Relaxed structures from a DFT study of gaseous TiF4(SMe2); name: (dimethyl sulfide)tetrafluorotitanium

They can include metastable forms and fragments. An ion may have rearranged or come apart. Learned potentials proposed many of the starting structures.

The neutral form of TiF4(SMe2) (2 C, 4 F, 6 H, 1 S and 1 Ti atoms, singlet), relaxed in ωB97X-D3(BJ):
14
pbc="F F F"
Ti 0.639 -1.907 0.083
F 1.236 -3.435 0.72
F 0.505 -0.999 1.597
F -0.883 -2.467 -0.62
F 2.005 -1.484 -0.956
C 0.922 1.555 -0.263
S -0.251 0.389 -0.957
C -1.697 0.712 0.055
H 1.887 1.364 -0.751
H 0.604 2.585 -0.473
H 1.021 1.396 0.82
H -2.079 1.723 -0.142
H -1.45 0.594 1.119
H -2.458 -0.027 -0.23

The cation of TiF4(SMe2) (2 C, 4 F, 6 H, 1 S and 1 Ti atoms, charge +1, doublet), relaxed in ωB97X-D3(BJ):
14
pbc="F F F"
Ti 0.204 -2.981 0.334
F -1.243 -3.569 1.076
F 1.6 -3.372 1.279
F 0.365 -3.574 -1.284
F 0.093 -1.193 0.233
C -0.981 1.719 0.892
S 0.739 1.521 0.54
C 0.79 1.541 -1.226
H -1.529 0.876 0.441
H -1.329 2.669 0.454
H -1.105 1.726 1.983
H 0.398 2.507 -1.583
H 1.836 1.409 -1.535
H 0.162 0.719 -1.604

The anion of TiF4(SMe2) (2 C, 4 F, 6 H, 1 S and 1 Ti atoms, charge -1, doublet), relaxed in ωB97X-D3(BJ):
14
pbc="F F F"
Ti 0.649 -1.917 0.089
F 1.255 -3.614 0.63
F 0.458 -0.841 1.653
F -1.076 -2.41 -0.455
F 2.198 -1.323 -0.785
C 0.911 1.558 -0.278
S -0.259 0.448 -1.063
C -1.689 0.69 -0.008
H 1.88 1.38 -0.765
H 0.613 2.611 -0.399
H 0.998 1.287 0.784
H -2.104 1.705 -0.115
H -1.4 0.484 1.032
H -2.433 -0.057 -0.319

The neutral form of TiF3(SMe2) (2 C, 3 F, 6 H, 1 S and 1 Ti atoms, doublet), relaxed in ωB97X-D3(BJ):
13
pbc="F F F"
Ti -1.399 0.707 1.287
F -0.455 2.11 0.564
F -2.871 0.492 0.225
F -1.261 0.237 3.016
C -0.369 -0.543 -1.481
S 0.057 -1.012 0.204
C 1.683 -0.261 0.366
H -0.296 0.547 -1.595
H -1.407 -0.859 -1.648
H 0.303 -1.057 -2.182
H 2.386 -0.755 -0.318
H 2.011 -0.422 1.402
H 1.617 0.816 0.16

The cation of TiF3(SMe2) (2 C, 3 F, 6 H, 1 S and 1 Ti atoms, charge +1, singlet), relaxed in ωB97X-D3(BJ):
13
pbc="F F F"
Ti -1.362 0.68 1.24
F -0.736 2.139 0.568
F -2.951 0.271 0.729
F -0.977 0.424 2.895
C -0.321 -0.478 -1.61
S -0.012 -0.96 0.1
C 1.633 -0.297 0.428
H -0.158 0.599 -1.754
H -1.358 -0.755 -1.846
H 0.362 -1.06 -2.245
H 2.349 -0.881 -0.168
H 1.842 -0.452 1.496
H 1.69 0.768 0.166

The anion of TiF3(SMe2) (2 C, 3 F, 6 H, 1 S and 1 Ti atoms, charge -1, singlet), relaxed in ωB97X-D3(BJ):
13
pbc="F F F"
Ti -1.089 2.336 0.111
F 0.183 1.883 -1.173
F -1.643 0.907 1.172
F -1.735 4.058 0.316
C -0.451 -1.471 -0.947
S 0.996 -2.096 -0.078
C 1.425 -0.615 0.851
H -1.224 -1.153 -0.232
H -0.837 -2.287 -1.575
H -0.18 -0.611 -1.576
H 1.642 0.219 0.169
H 2.317 -0.848 1.451
H 0.597 -0.322 1.512
